Relaxed point defects in LiNbO2 (P63/mmc)

Each is one defect in a periodic cell, named by the atoms that it adds and removes. Nearby atoms may have rearranged, and its site needn't be the most stable one. Unless it was free, the lattice is the bulk crystal's, which may come from another functional.

Li in place of one O atom (Li25Nb24O47, charge -3), loosely relaxed in r2SCAN:
96
Lattice="8.7097 5.0285 0 0 10.0571 0 0 0 10.4362" pbc="T T T"
Li 4.363 2.522 0.021
Li 2.893 5.005 0.01
Li 1.445 7.53 0.017
Li 4.353 7.531 0.017
Li 2.889 10.064 0.011
Li 5.817 10.059 0.016
Li 7.275 12.585 0.011
O 7.236 5.879 1.232
O 8.689 8.388 1.234
O 2.901 3.357 1.259
O 5.816 3.371 1.257
O 1.442 5.843 1.256
O 4.352 5.871 1.258
O 2.908 8.365 1.264
O 5.803 8.38 1.256
O 1.463 10.891 1.25
O 4.371 10.899 1.265
O 7.257 10.886 1.258
O 8.708 13.405 1.259
Nb 0.003 1.669 2.585
Nb 1.448 4.145 2.621
Nb 4.381 4.193 2.616
Nb 7.297 4.216 2.619
Nb 0.015 6.677 2.616
Nb 2.91 6.673 2.616
Nb 5.813 6.707 2.622
Nb 1.475 9.209 2.626
Nb 4.364 9.217 2.614
Nb 7.258 9.2 2.623
Nb 2.931 11.726 2.627
Nb 5.841 11.74 2.616
O 1.403 0.866 4.047
O 2.95 3.368 3.987
O 5.832 3.368 3.984
O 1.452 5.834 3.987
O 4.36 5.874 3.987
O 7.293 5.913 4.042
O 0.012 8.331 3.987
O 8.686 8.318 4.042
O 2.906 8.367 3.979
O 5.76 8.403 3.98
O 4.368 10.899 3.981
O 7.258 10.878 3.987
Li 5.813 5.041 5.233
Li 2.928 5.066 5.234
Li 8.694 6.714 5.153
Li 1.481 7.475 5.237
Li 4.273 7.549 5.239
Li 8.701 10.041 5.232
Li 2.89 10.066 5.245
Li 5.76 10.116 5.237
Li 7.237 12.527 5.233
Li 4.431 12.577 5.235
Li 1.863 2.698 5.302
Li 6.842 7.77 5.316
Li 0.039 9.613 5.292
O 1.44 4.184 6.462
O 4.345 4.178 6.488
O 7.253 4.211 6.468
O 0.002 6.723 6.49
O 2.888 6.693 6.484
O 5.727 6.734 6.469
O 1.49 9.197 6.48
O 4.339 9.224 6.487
O 7.195 9.257 6.464
O 2.961 11.721 6.481
O 5.814 11.749 6.482
Nb 5.819 3.373 7.846
Nb 1.437 5.842 7.842
Nb 4.331 5.851 7.845
Nb 7.232 5.948 7.792
Nb 8.64 8.339 7.766
Nb 7.258 10.909 7.841
Nb 2.892 3.313 7.863
Nb 0.026 8.426 7.86
Nb 2.9 8.367 7.86
Nb 5.769 8.395 7.864
Nb 1.482 10.897 7.883
Nb 4.378 10.899 7.86
O 1.468 4.168 9.196
O 4.369 4.18 9.202
O 0.008 6.697 9.192
O 2.892 6.677 9.201
O 5.772 6.7 9.208
O 8.688 6.72 9.16
O 1.462 9.169 9.238
O 4.343 9.22 9.225
O 7.247 9.234 9.199
O 2.961 11.742 9.24
O 5.831 11.747 9.204
O 7.286 14.238 9.201
Li 1.442 2.522 10.426
Li 0.003 4.993 10.424
Li 5.833 5.039 10.428
Li 8.701 5.032 10.426
Li 7.252 7.548 10.423
